Relaxed structures from a DFT study of hexafluoroacetylacetone (enol) adsorbed on β-Si3N4(0001) with 6.0 NH2 and 6.0 NH per nm²

They can include metastable forms and reference structures, such as a clean host or a free molecule. Learned potentials proposed many of the starting structures, and made any amorphous part.

A slab (C5F6H47N69O2Si45), relaxed in r2SCAN+rVV10 with the first 60 atoms held:
174
Lattice="13.1581 0 0 -6.5791 11.3953 0 0 0 30" pbc="T T F"
H 10.907 0.976 5
H 6.859 1.361 5
H 1.971 1.461 5
H 4.328 4.775 5
H 0.28 5.159 5
H 8.55 5.26 5
H -2.251 8.573 5
H 6.859 8.957 5
H 1.971 9.058 5
H 4.546 1.866 5.36
H -0.657 2.727 5.36
H 9.268 3.005 5.359
H -2.033 5.664 5.36
H 5.922 6.525 5.36
H 2.689 6.803 5.359
H 4.546 9.463 5.36
H -0.657 10.323 5.36
H -3.89 10.602 5.359
N 8.772 0 6.197
Si 10.487 0.212 6.197
Si 7.731 1.379 6.197
Si 1.52 2.207 6.197
N -0.203 2.392 6.197
N 4.609 2.426 6.197
N 8.752 2.779 6.197
N 2.193 3.798 6.197
Si 3.908 4.011 6.197
Si 1.152 5.177 6.197
Si 8.099 6.006 6.197
N -1.97 6.225 6.197
N 6.376 6.191 6.197
N 2.173 6.577 6.197
N -4.386 7.597 6.197
Si -2.672 7.809 6.197
Si 7.731 8.975 6.197
Si 1.52 9.804 6.197
N -0.203 9.989 6.197
N 4.609 10.023 6.197
N -4.406 10.375 6.197
N 4.386 0 7.649
N 10.985 1.02 7.649
N 1.97 1.372 7.649
N 6.782 1.406 7.649
Si 5.059 1.591 7.649
Si -1.152 2.42 7.649
Si 9.251 3.586 7.649
N -2.193 3.799 7.649
N 4.406 4.818 7.649
N 0.203 5.205 7.649
N 8.549 5.171 7.649
Si -1.52 5.389 7.649
Si 5.427 6.218 7.649
Si 2.672 7.384 7.649
N 4.386 7.597 7.649
N -2.173 8.617 7.649
N 1.97 8.969 7.649
N 6.782 9.003 7.649
Si 5.059 9.188 7.649
Si -1.152 10.017 7.649
Si -3.908 11.183 7.649
Si 10.493 0.2 9.103
Si 7.741 1.39 9.1
Si 1.505 2.209 9.103
N -0.221 2.389 9.097
N 4.618 2.417 9.092
N 8.761 2.793 9.096
N 2.192 3.798 9.125
Si 3.911 4.002 9.103
Si 1.158 5.188 9.104
Si 8.08 6.004 9.103
N -1.958 6.213 9.099
N 6.357 6.191 9.097
N 2.178 6.591 9.095
N -4.385 7.594 9.124
Si -2.668 7.794 9.087
Si 7.733 8.982 9.103
Si 1.509 9.804 9.103
N -0.218 9.99 9.095
N 4.615 10.009 9.094
N -4.394 10.382 9.099
N 2.193 11.394 9.128
N -2.174 8.613 10.543
Si -1.163 10.02 10.548
N 4.391 0.011 10.64
N 10.982 1.002 10.558
N 1.959 1.38 10.559
N 6.797 1.414 10.554
Si 5.08 1.597 10.55
Si -1.169 2.405 10.559
Si 9.244 3.607 10.56
N 4.409 4.8 10.556
N 0.219 5.212 10.56
N 8.527 5.177 10.556
Si -1.495 5.383 10.562
Si 5.41 6.208 10.561
Si 2.659 7.397 10.561
N 4.377 7.597 10.649
N 1.935 8.969 10.561
N 6.79 9.001 10.552
Si 5.072 9.181 10.557
Si -3.907 11.202 10.551
N -2.194 3.802 10.653
N -0.164 2.405 11.941
N 4.572 2.459 11.936
N 8.747 2.73 11.939
N 6.41 6.211 11.943
N -1.996 6.27 11.943
N 2.159 6.524 11.941
Si -2.737 7.792 11.94
N 4.558 10.05 11.934
N -4.395 10.311 11.925
Si 10.469 0.226 12.025
Si 7.727 1.369 12.017
Si 1.529 2.215 12.017
Si 3.9 4.032 12.027
Si 1.139 5.155 12.036
Si 8.1 5.994 12.03
Si 7.703 8.97 12.031
Si 1.533 9.799 12.029
N -0.182 10.021 11.964
N 8.751 7.597 12.148
N 2.2 3.792 12.167
N 2.181 11.39 12.175
H 4.239 1.818 12.649
H 9.493 2.701 12.633
H -0.496 3.092 12.621
H 2.905 6.501 12.636
H 6.068 6.862 12.649
H 4.171 9.417 12.633
H -0.45 10.802 12.57
H -2.368 5.649 12.663
H -4.139 10.798 12.776
H -1.191 9.001 13.241
N 10.885 1.13 13.427
N 6.717 1.283 13.423
N 4.324 4.918 13.438
N 0.172 5.027 13.442
N 8.689 5.191 13.423
N 2.078 8.97 13.434
N 2.018 1.361 13.46
N -2.122 8.604 13.453
N 6.755 8.93 13.452
H 11.842 1.401 13.589
H 6.104 2.067 13.595
H 8.385 4.248 13.611
H 5.288 5.139 13.635
H 1.769 8.024 13.596
H 6.059 9.646 13.596
H 1.356 0.679 13.811
H -0.487 5.724 13.76
H -2.736 9.342 13.784
H 2.258 1.984 14.22
H 0.629 4.611 14.241
H -2.078 7.889 14.225
H 10.413 0.888 14.286
H 7.217 1.032 14.266
H 3.805 4.715 14.279
H 8.727 5.741 14.27
H 7.295 8.742 14.292
H 2.08 9.511 14.287
O -1.776 6.556 15.169
O -4.181 8.207 15.398
F -2.002 3.659 15.494
C -2.414 5.929 16.04
F 6.482 6.544 16.05
C 8.718 7.322 16.221
C -1.766 4.589 16.448
F -0.432 4.706 16.559
C 9.512 6.228 16.622
C 7.283 7.338 16.806
F 6.755 8.567 16.781
H 9.12 5.558 17.373
F -2.222 4.089 17.607
F 7.208 6.885 18.067

A slab (C5F6H47N69O2Si45), relaxed in r2SCAN+rVV10 with the first 60 atoms held:
174
Lattice="13.1581 0 0 -6.5791 11.3953 0 0 0 30" pbc="T T F"
H 10.907 0.976 5
H 6.859 1.361 5
H 1.971 1.461 5
H 4.328 4.775 5
H 0.28 5.159 5
H 8.55 5.26 5
H -2.251 8.573 5
H 6.859 8.957 5
H 1.971 9.058 5
H 4.546 1.866 5.36
H -0.657 2.727 5.36
H 9.268 3.005 5.359
H -2.033 5.664 5.36
H 5.922 6.525 5.36
H 2.689 6.803 5.359
H 4.546 9.463 5.36
H -0.657 10.323 5.36
H -3.89 10.602 5.359
N 8.772 0 6.197
Si 10.487 0.212 6.197
Si 7.731 1.379 6.197
Si 1.52 2.207 6.197
N -0.203 2.392 6.197
N 4.609 2.426 6.197
N 8.752 2.779 6.197
N 2.193 3.798 6.197
Si 3.908 4.011 6.197
Si 1.152 5.177 6.197
Si 8.099 6.006 6.197
N -1.97 6.225 6.197
N 6.376 6.191 6.197
N 2.173 6.577 6.197
N -4.386 7.597 6.197
Si -2.672 7.809 6.197
Si 7.731 8.975 6.197
Si 1.52 9.804 6.197
N -0.203 9.989 6.197
N 4.609 10.023 6.197
N -4.406 10.375 6.197
N 4.386 0 7.649
N 10.985 1.02 7.649
N 1.97 1.372 7.649
N 6.782 1.406 7.649
Si 5.059 1.591 7.649
Si -1.152 2.42 7.649
Si 9.251 3.586 7.649
N -2.193 3.799 7.649
N 4.406 4.818 7.649
N 0.203 5.205 7.649
N 8.549 5.171 7.649
Si -1.52 5.389 7.649
Si 5.427 6.218 7.649
Si 2.672 7.384 7.649
N 4.386 7.597 7.649
N -2.173 8.617 7.649
N 1.97 8.969 7.649
N 6.782 9.003 7.649
Si 5.059 9.188 7.649
Si -1.152 10.017 7.649
Si -3.908 11.183 7.649
Si 10.491 0.198 9.101
Si 7.738 1.389 9.103
Si 1.505 2.208 9.105
N -0.22 2.391 9.093
N 4.618 2.414 9.096
N 8.757 2.794 9.094
N 2.192 3.799 9.128
Si 3.913 3.999 9.104
Si 1.16 5.189 9.102
Si 8.08 6.005 9.103
N -1.96 6.214 9.095
N 6.357 6.19 9.098
N 2.18 6.592 9.096
N -4.386 7.596 9.128
Si -2.669 7.795 9.085
Si 7.736 8.988 9.105
Si 1.508 9.803 9.103
N -0.219 9.988 9.096
N 4.617 10.008 9.095
N -4.394 10.387 9.102
N 2.191 11.393 9.126
Si -1.173 2.404 10.549
Si -1.499 5.375 10.549
N -2.166 8.606 10.543
N 4.388 0.006 10.644
N 10.98 1.002 10.552
N 1.95 1.381 10.56
N 6.798 1.417 10.558
Si 5.08 1.593 10.56
Si 9.241 3.603 10.555
N 10.96 3.799 10.639
N 4.409 4.796 10.56
N 0.216 5.221 10.557
N 8.528 5.179 10.56
Si 5.409 6.204 10.56
Si 2.663 7.399 10.562
N 1.94 8.97 10.562
N 6.798 9.012 10.558
Si 5.077 9.184 10.559
Si -1.159 10.021 10.553
Si -3.911 11.206 10.562
N 4.382 7.597 10.65
N -0.172 2.415 11.925
N 4.564 2.449 11.944
N 8.749 2.738 11.938
N -2.025 6.241 11.936
N 6.411 6.214 11.945
N 2.169 6.52 11.943
Si -2.733 7.784 11.928
N 4.563 10.054 11.935
N -4.395 10.314 11.938
Si 10.471 0.229 12.021
Si 7.724 1.374 12.03
Si 1.517 2.21 12.026
Si 3.898 4.02 12.028
Si 1.145 5.151 12.023
Si 8.098 5.997 12.029
Si 7.709 8.973 12.038
Si 1.535 9.808 12.026
N -0.177 10.006 11.961
N 8.765 0.001 12.172
N 2.193 3.791 12.175
N 8.759 7.598 12.164
H 9.495 2.706 12.633
H -0.523 3.064 12.627
H -2.488 5.607 12.592
H 2.931 6.463 12.62
H 6.074 6.887 12.634
H 4.168 9.423 12.631
H -0.49 10.726 12.619
H 4.226 1.808 12.658
H -3.908 10.611 12.778
H -1.023 8.66 13.286
N 10.901 1.131 13.427
N 6.746 1.294 13.428
N 4.322 4.928 13.432
N 0.142 5.061 13.423
N 8.691 5.214 13.447
N -2.028 8.52 13.447
N 6.733 8.878 13.441
N 2.086 8.978 13.43
N 1.991 1.39 13.455
H 11.877 1.321 13.595
H 6.054 1.996 13.632
H 8.381 4.272 13.634
H 5.3 5.129 13.583
H -0.559 5.768 13.577
H 1.838 8.01 13.566
H 6.051 9.6 13.616
H 1.524 0.549 13.756
H -2.383 9.436 13.815
H 2.256 1.96 14.243
H -2.206 7.882 14.221
H 10.43 0.849 14.276
H 7.141 0.903 14.268
H 3.889 4.603 14.286
H 0.605 4.793 14.28
H 8.635 5.791 14.278
H 7.247 8.627 14.278
H 2.081 9.5 14.294
O -2.368 10.917 14.585
O -4.035 8.6 15.348
F 4.339 2.152 15.351
C -2.747 11.238 15.729
C 4.483 1.146 16.247
C -4.223 9.35 16.318
F 5.808 0.965 16.413
C -3.637 10.599 16.596
F 6.691 8.72 16.726
C 7.895 8.82 17.332
F 3.991 1.592 17.41
H -3.876 11.079 17.531
F 8.229 7.592 17.755
F -5.429 9.592 18.417

A slab (C5F6H47N69O2Si45), relaxed in r2SCAN+rVV10 with the first 60 atoms held:
174
Lattice="13.1581 0 0 -6.5791 11.3953 0 0 0 30" pbc="T T F"
H 10.907 0.976 5
H 6.859 1.361 5
H 1.971 1.461 5
H 4.328 4.775 5
H 0.28 5.159 5
H 8.55 5.26 5
H -2.251 8.573 5
H 6.859 8.957 5
H 1.971 9.058 5
H 4.546 1.866 5.36
H -0.657 2.727 5.36
H 9.268 3.005 5.359
H -2.033 5.664 5.36
H 5.922 6.525 5.36
H 2.689 6.803 5.359
H 4.546 9.463 5.36
H -0.657 10.323 5.36
H -3.89 10.602 5.359
N 8.772 0 6.197
Si 10.487 0.212 6.197
Si 7.731 1.379 6.197
Si 1.52 2.207 6.197
N -0.203 2.392 6.197
N 4.609 2.426 6.197
N 8.752 2.779 6.197
N 2.193 3.798 6.197
Si 3.908 4.011 6.197
Si 1.152 5.177 6.197
Si 8.099 6.006 6.197
N -1.97 6.225 6.197
N 6.376 6.191 6.197
N 2.173 6.577 6.197
N -4.386 7.597 6.197
Si -2.672 7.809 6.197
Si 7.731 8.975 6.197
Si 1.52 9.804 6.197
N -0.203 9.989 6.197
N 4.609 10.023 6.197
N -4.406 10.375 6.197
N 4.386 0 7.649
N 10.985 1.02 7.649
N 1.97 1.372 7.649
N 6.782 1.406 7.649
Si 5.059 1.591 7.649
Si -1.152 2.42 7.649
Si 9.251 3.586 7.649
N -2.193 3.799 7.649
N 4.406 4.818 7.649
N 0.203 5.205 7.649
N 8.549 5.171 7.649
Si -1.52 5.389 7.649
Si 5.427 6.218 7.649
Si 2.672 7.384 7.649
N 4.386 7.597 7.649
N -2.173 8.617 7.649
N 1.97 8.969 7.649
N 6.782 9.003 7.649
Si 5.059 9.188 7.649
Si -1.152 10.017 7.649
Si -3.908 11.183 7.649
Si 10.491 0.197 9.087
Si 7.735 1.389 9.105
Si 1.51 2.207 9.103
N -0.217 2.394 9.092
N 4.618 2.412 9.096
N 8.763 2.789 9.101
N 2.193 3.797 9.127
Si 3.914 3.998 9.103
Si 1.16 5.189 9.102
Si 8.084 6.008 9.104
N -1.961 6.215 9.093
N 6.358 6.189 9.095
N 2.179 6.592 9.096
N -4.388 7.598 9.125
Si -2.668 7.799 9.103
Si 7.738 8.987 9.104
Si 1.502 9.802 9.104
N -0.221 9.99 9.097
N 4.618 10.01 9.096
N -4.401 10.39 9.095
N 2.194 11.393 9.132
N 10.992 1.009 10.542
Si -1.164 2.427 10.542
N 4.381 0 10.649
N 1.939 1.373 10.56
N 6.796 1.41 10.561
Si 5.075 1.585 10.56
Si 9.246 3.611 10.557
N -2.192 3.809 10.642
N 4.405 4.799 10.557
N 0.218 5.216 10.555
N 8.531 5.181 10.558
Si -1.501 5.397 10.556
Si 5.412 6.201 10.557
Si 2.663 7.401 10.56
N 4.383 7.594 10.647
N -2.172 8.599 10.556
N 1.948 8.975 10.561
N 6.795 9.014 10.558
Si 5.081 9.173 10.553
Si -1.17 10.004 10.559
Si -3.918 11.196 10.562
Si 10.43 0.187 11.94
N 4.564 2.452 11.94
N 8.76 2.718 11.93
N 6.413 6.207 11.938
N -2.011 6.258 11.939
N 2.167 6.532 11.944
N -0.168 10.011 11.943
N 4.561 10.044 11.934
N -4.418 10.323 11.941
Si 7.711 1.373 12.035
Si 1.539 2.206 12.028
N -0.174 2.44 11.95
Si 3.895 4.024 12.024
Si 1.147 5.166 12.022
Si 8.107 6.008 12.028
Si -2.685 7.828 12.026
Si 7.719 8.956 12.031
Si 1.52 9.792 12.032
N 2.188 3.796 12.169
N 8.771 7.594 12.17
N 2.178 11.393 12.179
H 4.164 1.82 12.632
H -0.435 3.23 12.553
H -2.388 5.621 12.639
H 2.919 6.491 12.632
H 6.067 6.868 12.633
H 4.148 9.412 12.621
H -3.675 10.298 12.639
H -0.519 10.661 12.645
H 9.212 3.035 12.779
H 11.993 1.474 13.069
N 11.111 1.007 13.384
N 2.077 1.384 13.436
N 4.317 4.925 13.432
N 0.137 5.054 13.413
N 8.645 5.194 13.445
N -2.258 8.724 13.435
N 6.729 8.866 13.44
N 2.105 8.99 13.438
N 6.746 1.318 13.455
H 1.78 0.436 13.612
H 6.069 2.054 13.592
H 5.291 5.131 13.598
H -0.531 5.782 13.609
H 1.804 8.044 13.617
H -1.281 8.905 13.61
H 6.102 9.626 13.657
H 8.195 4.356 13.783
H 10.534 1.712 13.893
H 11.365 0.381 14.172
H 8.862 5.793 14.228
H 7.261 1.135 14.306
H 2.094 1.927 14.288
H 3.852 4.637 14.281
H 0.574 4.717 14.259
H -2.732 8.441 14.282
H 7.216 8.572 14.275
H 2.114 9.544 14.283
O 9.947 2.653 15.152
F -2.11 5.477 15.491
O 11.959 0.249 15.768
C 10.828 3.126 15.897
C -0.651 1.262 16.224
C -1.108 2.592 16.332
F -5.234 11.349 16.295
C -2.607 4.574 16.381
F 9.237 4.81 16.475
F 1.59 2.071 16.669
C 0.751 1.019 16.846
H -0.473 3.261 16.896
F -2.057 4.865 17.567
F 0.666 0.803 18.167

A slab (C5F6H47N69O2Si45), relaxed in r2SCAN+rVV10 with the first 60 atoms held:
174
Lattice="13.1581 0 0 -6.5791 11.3953 0 0 0 30" pbc="T T F"
H 10.907 0.976 5
H 6.859 1.361 5
H 1.971 1.461 5
H 4.328 4.775 5
H 0.28 5.159 5
H 8.55 5.26 5
H -2.251 8.573 5
H 6.859 8.957 5
H 1.971 9.058 5
H 4.546 1.866 5.36
H -0.657 2.727 5.36
H 9.268 3.005 5.359
H -2.033 5.664 5.36
H 5.922 6.525 5.36
H 2.689 6.803 5.359
H 4.546 9.463 5.36
H -0.657 10.323 5.36
H -3.89 10.602 5.359
N 8.772 0 6.197
Si 10.487 0.212 6.197
Si 7.731 1.379 6.197
Si 1.52 2.207 6.197
N -0.203 2.392 6.197
N 4.609 2.426 6.197
N 8.752 2.779 6.197
N 2.193 3.798 6.197
Si 3.908 4.011 6.197
Si 1.152 5.177 6.197
Si 8.099 6.006 6.197
N -1.97 6.225 6.197
N 6.376 6.191 6.197
N 2.173 6.577 6.197
N -4.386 7.597 6.197
Si -2.672 7.809 6.197
Si 7.731 8.975 6.197
Si 1.52 9.804 6.197
N -0.203 9.989 6.197
N 4.609 10.023 6.197
N -4.406 10.375 6.197
N 4.386 0 7.649
N 10.985 1.02 7.649
N 1.97 1.372 7.649
N 6.782 1.406 7.649
Si 5.059 1.591 7.649
Si -1.152 2.42 7.649
Si 9.251 3.586 7.649
N -2.193 3.799 7.649
N 4.406 4.818 7.649
N 0.203 5.205 7.649
N 8.549 5.171 7.649
Si -1.52 5.389 7.649
Si 5.427 6.218 7.649
Si 2.672 7.384 7.649
N 4.386 7.597 7.649
N -2.173 8.617 7.649
N 1.97 8.969 7.649
N 6.782 9.003 7.649
Si 5.059 9.188 7.649
Si -1.152 10.017 7.649
Si -3.908 11.183 7.649
N 8.772 0 9.131
Si 10.493 0.2 9.102
Si 7.738 1.39 9.102
Si 1.505 2.208 9.101
N -0.219 2.391 9.095
N 4.616 2.413 9.095
N 8.76 2.792 9.095
N 2.192 3.798 9.131
Si 3.913 3.999 9.102
Si 1.158 5.189 9.102
Si 8.085 6.006 9.103
N -1.962 6.212 9.095
N 6.36 6.19 9.095
N 2.18 6.591 9.095
N -4.386 7.597 9.131
Si -2.665 7.797 9.101
Si 7.738 8.987 9.102
Si 1.506 9.805 9.102
N -0.219 9.989 9.095
N 4.617 10.01 9.095
N -4.398 10.389 9.095
N 10.989 1.002 10.557
N 1.953 1.375 10.556
N 6.795 1.42 10.555
Si 5.075 1.589 10.557
Si -1.164 2.407 10.557
Si 9.245 3.601 10.557
N 10.964 3.797 10.649
N 4.408 4.802 10.555
N 0.214 5.218 10.557
N 8.531 5.174 10.557
Si -1.506 5.384 10.556
Si 5.415 6.206 10.556
Si 2.667 7.4 10.557
N 4.386 7.597 10.65
N -2.169 8.601 10.556
N 1.951 8.973 10.557
N 6.795 9.017 10.556
Si 5.075 9.184 10.557
Si -1.163 10.007 10.556
Si -3.912 11.197 10.557
N 4.386 0.001 10.651
N -0.158 2.419 11.94
N 4.559 2.456 11.937
N 8.751 2.725 11.939
N -2.021 6.248 11.938
N 6.42 6.213 11.938
N 2.172 6.524 11.939
N -0.158 10.02 11.939
N 4.562 10.05 11.938
N -4.405 10.32 11.941
Si 10.475 0.227 12.02
Si 7.723 1.362 12.02
Si 1.537 2.211 12.015
Si 3.895 4.03 12.019
Si 1.142 5.162 12.02
Si 8.114 6.005 12.021
Si -2.685 7.822 12.014
Si 7.722 8.957 12.021
Si 1.537 9.806 12.02
N 8.771 -0.001 12.183
N 2.19 3.799 12.183
N 8.77 7.595 12.181
H 4.15 1.823 12.622
H 9.505 2.684 12.624
H -0.496 3.099 12.619
H -2.444 5.615 12.616
H 2.929 6.479 12.622
H 6.076 6.886 12.622
H 4.15 9.417 12.622
H -3.653 10.276 12.628
H -0.491 10.71 12.613
N 10.913 1.13 13.428
N 6.711 1.292 13.416
N 2.092 1.373 13.431
N 4.328 4.933 13.427
N 0.142 5.089 13.429
N 8.676 5.179 13.432
N -2.229 8.714 13.431
N 6.719 8.885 13.423
N 2.095 8.976 13.43
H 1.755 0.426 13.545
H 6.058 2.051 13.544
H -1.241 8.923 13.502
H 11.891 1.338 13.566
H 8.361 4.231 13.576
H 5.309 5.122 13.574
H -0.531 5.831 13.56
H 1.786 8.024 13.569
H 6.051 9.625 13.578
H 10.47 0.821 14.282
H 7.173 1.059 14.284
H 1.962 1.915 14.275
H 3.888 4.606 14.275
H 0.641 4.886 14.284
H 8.62 5.721 14.283
H -2.555 8.266 14.277
H 7.186 8.61 14.273
H 2.042 9.514 14.283
F 5.356 2.82 15.776
F -4.298 8.014 15.886
F 3.22 2.691 16.13
O 5.643 0.188 16.309
C 4.51 0.679 16.372
H -1.297 10.041 16.405
H 2.338 0.382 16.472
C 4.422 2.212 16.5
O -1.999 9.321 16.535
C -3.139 9.958 16.548
C -3.27 11.311 16.45
F -5.483 9.678 16.614
C -4.322 9.034 16.76
F 4.606 2.545 17.789
F -4.284 8.512 17.992

A slab (C5F6H47N69O2Si45), relaxed in r2SCAN+rVV10 with the first 60 atoms held:
174
Lattice="13.1581 0 0 -6.5791 11.3953 0 0 0 30" pbc="T T F"
H 10.907 0.976 5
H 6.859 1.361 5
H 1.971 1.461 5
H 4.328 4.775 5
H 0.28 5.159 5
H 8.55 5.26 5
H -2.251 8.573 5
H 6.859 8.957 5
H 1.971 9.058 5
H 4.546 1.866 5.36
H -0.657 2.727 5.36
H 9.268 3.005 5.359
H -2.033 5.664 5.36
H 5.922 6.525 5.36
H 2.689 6.803 5.359
H 4.546 9.463 5.36
H -0.657 10.323 5.36
H -3.89 10.602 5.359
N 8.772 0 6.197
Si 10.487 0.212 6.197
Si 7.731 1.379 6.197
Si 1.52 2.207 6.197
N -0.203 2.392 6.197
N 4.609 2.426 6.197
N 8.752 2.779 6.197
N 2.193 3.798 6.197
Si 3.908 4.011 6.197
Si 1.152 5.177 6.197
Si 8.099 6.006 6.197
N -1.97 6.225 6.197
N 6.376 6.191 6.197
N 2.173 6.577 6.197
N -4.386 7.597 6.197
Si -2.672 7.809 6.197
Si 7.731 8.975 6.197
Si 1.52 9.804 6.197
N -0.203 9.989 6.197
N 4.609 10.023 6.197
N -4.406 10.375 6.197
N 4.386 0 7.649
N 10.985 1.02 7.649
N 1.97 1.372 7.649
N 6.782 1.406 7.649
Si 5.059 1.591 7.649
Si -1.152 2.42 7.649
Si 9.251 3.586 7.649
N -2.193 3.799 7.649
N 4.406 4.818 7.649
N 0.203 5.205 7.649
N 8.549 5.171 7.649
Si -1.52 5.389 7.649
Si 5.427 6.218 7.649
Si 2.672 7.384 7.649
N 4.386 7.597 7.649
N -2.173 8.617 7.649
N 1.97 8.969 7.649
N 6.782 9.003 7.649
Si 5.059 9.188 7.649
Si -1.152 10.017 7.649
Si -3.908 11.183 7.649
N 8.771 -0.001 9.125
Si 10.491 0.204 9.103
Si 7.738 1.389 9.104
Si 1.501 2.205 9.103
N -0.222 2.393 9.097
N 4.621 2.415 9.099
N 8.757 2.793 9.095
N 2.194 3.796 9.124
Si 3.911 3.995 9.088
Si 1.154 5.184 9.103
Si 8.088 6.005 9.103
N -1.964 6.21 9.095
N 6.361 6.191 9.095
N 2.186 6.583 9.099
N -4.386 7.595 9.128
Si -2.665 7.797 9.103
Si 7.742 8.987 9.1
Si 1.505 9.806 9.103
N -0.221 9.986 9.097
N 4.618 10.014 9.093
N -4.398 10.39 9.096
N 4.405 4.814 10.543
Si 5.416 6.222 10.548
N 10.988 1.002 10.556
N 1.948 1.378 10.556
N 6.799 1.413 10.559
Si 5.084 1.584 10.562
Si -1.169 2.41 10.561
Si 9.238 3.598 10.561
N 10.957 3.798 10.649
N 0.211 5.202 10.553
N 8.514 5.17 10.561
Si -1.507 5.383 10.557
Si 2.672 7.403 10.551
N 4.391 7.608 10.64
N -2.176 8.599 10.558
N 1.959 8.976 10.559
N 6.797 9.011 10.554
Si 5.08 9.194 10.55
Si -1.169 10.002 10.559
Si -3.914 11.203 10.56
N 4.386 0.003 10.653
N -0.168 2.411 11.944
N 4.584 2.471 11.943
N 8.738 2.725 11.941
Si 3.843 3.993 11.94
N -2.02 6.252 11.935
N 2.184 6.513 11.925
N -0.164 10.002 11.941
N 4.573 10.056 11.936
N -4.411 10.328 11.939
Si 10.48 0.233 12.027
Si 7.718 1.357 12.036
Si 1.522 2.195 12.029
Si 1.124 5.171 12.031
Si 8.112 6.001 12.029
N 6.397 6.222 11.964
Si -2.688 7.823 12.025
Si 7.727 8.966 12.017
Si 1.529 9.812 12.017
N 2.173 3.798 12.148
N 8.76 7.592 12.175
N 2.2 11.388 12.167
H 9.484 2.702 12.636
H -0.511 3.062 12.65
H -2.405 5.619 12.634
H 6.13 7.004 12.57
H 4.239 9.415 12.649
H -3.664 10.298 12.633
H -0.496 10.69 12.62
H 4.212 1.851 12.663
H 2.442 6.998 12.776
H 5.389 5.201 13.242
N 10.902 1.121 13.438
N 6.751 1.226 13.441
N 2.113 1.393 13.423
N 8.658 5.172 13.434
N -2.274 8.728 13.427
N 6.718 8.88 13.423
N 4.458 4.804 13.454
N 0.177 5.13 13.453
N 2.018 8.959 13.46
H 1.81 0.451 13.615
H 11.867 1.34 13.635
H 8.349 4.226 13.596
H -0.517 5.846 13.6
H -1.318 8.999 13.591
H 6.104 9.664 13.595
H 6.093 1.922 13.762
H 3.845 5.542 13.787
H 1.356 8.278 13.812
H 7.21 0.808 14.238
H 4.503 4.088 14.224
H 2.258 9.583 14.219
H 10.383 0.916 14.278
H 2.158 1.946 14.267
H 0.716 4.935 14.292
H 8.659 5.713 14.287
H -2.748 8.487 14.285
H 7.218 8.628 14.265
O 4.807 2.75 15.166
O 2.401 4.393 15.399
F -1.997 11.247 15.496
C 4.176 2.123 16.041
F -0.096 2.76 16.067
C 2.149 3.512 16.23
C 4.828 0.783 16.446
F 6.163 0.901 16.544
C 2.946 2.421 16.631
C 0.719 3.536 16.827
F 0.204 4.77 16.821
H 2.562 1.753 17.386
F 4.382 0.287 17.61
F 0.649 3.067 18.083
